Relaxed structures: Fm-3m Ir(111) on I4/mmm Pt2Si(101)

7 cells of Ir(111) on 3 of Pt2Si(101), with [3-1-2] along [1-3-1]; the film is strained by −0.4% and −4.9% in the plane and +1.4% along its normal. The learned potential PET-MAD placed the film on the substrate, for up to three pairs of terminations. DFT then relaxed up to 6 Å on each side of the interface, with the rest of the substrate held and the rest of the film rigid, and the same atoms of each slab alone.

The interface (Ir42Pt24Si12), relaxed in r2SCAN+rVV10:
78
Lattice="5.9068 3.5694 0 -5.9068 3.5694 0 0 0 38.4" pbc="T T F"
Pt -1.972 1.586 6.901
Pt 1.966 1.586 6.901
Pt -0.003 5.156 6.901
Si -0.002 0.376 7.38
Si -1.97 3.946 7.38
Si 1.967 3.946 7.38
Pt -3.939 2.788 8.34
Pt -0.002 2.788 8.34
Pt 3.936 2.788 8.34
Pt -0.001 0.417 9.916
Pt -1.97 3.987 9.916
Pt 1.968 3.987 9.916
Si -3.939 2.768 10.748
Si -0.001 2.768 10.748
Si 3.937 2.768 10.748
Pt -1.969 1.553 11.553
Pt 1.969 1.553 11.553
Pt 0 5.122 11.553
Pt -3.938 2.639 13.196
Pt 0 2.639 13.196
Pt 3.938 2.639 13.196
Si -1.959 1.416 14.002
Si 1.963 1.413 14.002
Si -0.002 4.993 13.998
Pt -0.001 0.197 14.833
Pt -1.971 3.769 14.829
Pt 1.974 3.779 14.812
Pt -1.92 1.377 16.439
Pt 1.936 1.366 16.426
Pt -0.009 4.996 16.418
Si -1.98 3.751 17.273
Si 1.983 3.776 17.264
Si 0.01 0.207 17.483
Pt 3.873 2.578 18.018
Pt -3.93 2.465 18.052
Pt 0.074 2.64 18.051
Ir -2.018 3.825 19.595
Ir 2.238 2.294 20.309
Ir -4.511 3.378 20.43
Ir 0.472 4.294 20.363
Ir 3.031 4.887 20.354
Ir -1.129 6.368 20.428
Ir -0.36 1.772 20.45
Ir 1.102 1.264 22.6
Ir -3.115 2.793 22.602
Ir -0.6 3.306 22.599
Ir 1.936 3.806 22.57
Ir 4.462 4.318 22.596
Ir -2.283 5.325 22.576
Ir 0.254 5.839 22.581
Ir -0.018 0.223 24.83
Ir -1.704 2.266 24.825
Ir 0.829 2.777 24.838
Ir 3.355 3.282 24.839
Ir -3.391 4.299 24.822
Ir -0.864 4.814 24.821
Ir 1.672 5.316 24.836
Ir -0.291 1.742 27.081
Ir 2.24 2.252 27.081
Ir -4.51 3.272 27.081
Ir -1.979 3.781 27.081
Ir 0.553 4.291 27.081
Ir 3.084 4.801 27.081
Ir -1.135 6.331 27.081
Ir 1.13 1.214 29.306
Ir -3.09 2.744 29.306
Ir -0.558 3.254 29.306
Ir 1.973 3.764 29.306
Ir 4.505 4.274 29.306
Ir -2.246 5.293 29.306
Ir 0.286 5.803 29.306
Ir 0.016 0.178 31.51
Ir -1.672 2.217 31.51
Ir 0.859 2.727 31.51
Ir 3.391 3.237 31.51
Ir -3.36 4.257 31.51
Ir -0.828 4.767 31.51
Ir 1.703 5.277 31.51

The strained slab of Fm-3m Ir(111) alone (Ir42), relaxed in r2SCAN+rVV10:
42
Lattice="5.9068 3.5694 0 -5.9068 3.5694 0 0 0 25.6" pbc="T T F"
Ir -0.331 1.796 7.23
Ir 2.2 2.306 7.231
Ir -4.55 3.325 7.23
Ir -2.019 3.836 7.231
Ir 0.513 4.345 7.23
Ir 3.044 4.855 7.231
Ir -1.175 6.385 7.231
Ir 1.091 1.258 9.438
Ir -3.128 2.788 9.438
Ir -0.596 3.298 9.438
Ir 1.935 3.808 9.438
Ir 4.467 4.318 9.438
Ir -2.284 5.338 9.438
Ir 0.248 5.848 9.438
Ir -0.027 0.221 11.676
Ir -1.715 2.26 11.676
Ir 0.817 2.77 11.676
Ir 3.348 3.28 11.676
Ir -3.403 4.3 11.676
Ir -0.871 4.81 11.676
Ir 1.66 5.32 11.676
Ir -0.298 1.745 13.928
Ir 2.233 2.255 13.928
Ir -4.517 3.274 13.928
Ir -1.986 3.784 13.928
Ir 0.546 4.294 13.928
Ir 3.077 4.804 13.928
Ir -1.142 6.334 13.928
Ir 1.122 1.217 16.152
Ir -3.097 2.747 16.152
Ir -0.565 3.256 16.152
Ir 1.966 3.766 16.152
Ir 4.498 4.276 16.152
Ir -2.253 5.296 16.152
Ir 0.279 5.806 16.152
Ir 0.008 0.18 18.356
Ir -1.679 2.22 18.356
Ir 0.852 2.73 18.356
Ir 3.384 3.24 18.356
Ir -3.367 4.26 18.356
Ir -0.835 4.77 18.356
Ir 1.696 5.279 18.356
